Relaxed structures from a DFT study of the etch step (*N)2(*NH)SiF + SF4(g) → (*N)2SiF2 + *NH(SF3) (SF4 breaking the Si-N back bond (to *NH)) on β-Si3N4(0001) with 6.0 NH2 and 6.0 NH per nm²

They can include metastable forms and reference structures, such as a clean host or a free molecule. Learned potentials proposed many of the starting structures, and made any amorphous part.

A slab (F5H43N68SSi45), relaxed in r2SCAN+rVV10 with the first 60 atoms held:
162
Lattice="13.1581 0 0 -6.5791 11.3953 0 0 0 22.5" pbc="T T F"
H 10.907 0.976 6
H 6.859 1.361 6
H 1.971 1.461 6
H 4.328 4.775 6
H 0.28 5.159 6
H 8.55 5.26 6
H -2.251 8.573 6
H 6.859 8.958 6
H 1.971 9.058 6
H 4.546 1.866 6.36
H -0.657 2.727 6.36
H 9.269 3.005 6.359
H -2.033 5.664 6.36
H 5.922 6.525 6.36
H 2.689 6.803 6.359
H 4.546 9.463 6.36
H -0.657 10.323 6.36
H -3.89 10.602 6.359
N 8.772 0 7.197
Si 10.487 0.212 7.197
Si 7.731 1.379 7.197
Si 1.52 2.207 7.197
N -0.203 2.392 7.197
N 4.609 2.426 7.197
N 8.752 2.779 7.197
N 2.193 3.798 7.197
Si 3.908 4.011 7.197
Si 1.152 5.177 7.197
Si 8.099 6.006 7.197
N -1.97 6.225 7.197
N 6.376 6.191 7.197
N 2.173 6.577 7.197
N -4.386 7.597 7.197
Si -2.672 7.809 7.197
Si 7.731 8.975 7.197
Si 1.52 9.804 7.197
N -0.203 9.989 7.197
N 4.609 10.023 7.197
N -4.406 10.375 7.197
N 4.386 0 8.649
N 10.985 1.02 8.649
N 1.97 1.372 8.649
N 6.783 1.406 8.649
Si 5.059 1.591 8.649
Si -1.152 2.42 8.649
Si 9.251 3.586 8.649
N -2.193 3.799 8.649
N 4.406 4.818 8.649
N 0.203 5.205 8.649
N 8.549 5.171 8.649
Si -1.52 5.389 8.649
Si 5.427 6.218 8.649
Si 2.672 7.384 8.649
N 4.386 7.597 8.649
N -2.173 8.617 8.649
N 1.97 8.969 8.649
N 6.782 9.003 8.649
Si 5.059 9.188 8.649
Si -1.152 10.017 8.649
Si -3.908 11.183 8.649
N 8.755 0 10.101
Si 10.47 0.208 10.121
Si 7.727 1.386 10.09
N 4.59 2.434 10.065
N 8.766 2.777 10.092
N 2.193 3.788 10.098
Si 3.9 4.02 10.072
Si 1.16 5.168 10.09
Si 8.105 6.012 10.093
N -1.963 6.193 10.106
N 6.395 6.243 10.059
N 2.179 6.573 10.089
N -4.378 7.6 10.125
Si -2.66 7.788 10.101
Si 7.723 8.978 10.1
Si 1.502 9.8 10.094
N -0.218 9.985 10.094
N 4.619 10.03 10.1
N -4.43 10.395 10.095
Si 1.545 2.181 10.189
N -0.217 2.329 10.158
N 4.484 4.891 11.444
N 6.73 1.451 11.514
Si 5.022 1.569 11.479
N 0.218 5.148 11.543
N 8.533 5.145 11.537
Si 5.457 6.294 11.501
Si 2.649 7.395 11.547
N 1.929 8.952 11.531
N 6.759 8.953 11.541
Si -1.18 9.982 11.542
N -2.181 11.378 11.547
N 10.884 1.003 11.637
Si -1.21 2.357 11.584
Si 9.232 3.572 11.563
Si -1.494 5.373 11.573
N 4.367 7.62 11.644
N -2.171 8.569 11.552
Si 5.044 9.209 11.573
Si -3.888 11.148 11.564
N 2.137 1.408 11.667
N 10.965 3.776 11.693
F 0.055 0.109 12.654
N 4.466 2.523 12.882
N 8.66 2.71 12.939
N 2.378 3.863 12.923
Si 4.017 4.244 12.926
N 6.413 6.195 12.912
N 2.118 6.545 12.937
N -4.279 10.111 12.862
Si 7.628 1.339 12.969
Si 1.213 5.087 12.964
Si 8.1 5.945 13.006
N -1.976 6.245 12.97
Si -2.714 7.802 13.015
Si 7.72 8.876 12.98
Si 1.419 9.741 12.989
N -0.253 9.955 12.961
N 4.443 10.02 12.968
N 2.01 11.333 12.976
Si 10.272 0.161 13.085
N -0.297 2.32 13.137
N 8.754 7.513 13.138
Si 2.639 2.15 13.233
H 9.389 2.664 13.646
H -2.42 5.607 13.631
H 6.104 6.882 13.601
H 3.998 9.351 13.596
H 5.083 2.207 13.654
H -0.334 3.18 13.718
H 2.821 6.59 13.67
H -0.808 9.562 13.731
H -4.063 10.583 13.727
F 3.257 0.758 13.947
S -0.408 0.976 14.023
N 6.621 1.447 14.38
N 0.247 4.83 14.366
N 4.431 4.967 14.418
N 8.657 5.137 14.428
N 6.712 8.835 14.378
N 2.003 8.988 14.429
N -2.148 8.557 14.482
H 5.975 9.522 14.455
H 8.341 4.2 14.62
H 5.384 5.2 14.641
H -0.453 5.504 14.633
F 0.888 0.368 14.724
N 10.176 0.846 14.687
H 1.659 8.07 14.663
H 6.239 0.589 14.754
F 2.032 2.438 14.758
H -2.779 9.17 14.976
H 9.241 0.868 15.062
H 6.863 2.097 15.112
H 0.685 4.365 15.149
H -1.694 7.929 15.13
H 3.922 4.586 15.205
H 2.04 9.589 15.241
H 10.856 1.192 15.34
H 8.663 5.713 15.258
H 7.19 8.71 15.259
F -0.536 1.952 15.455
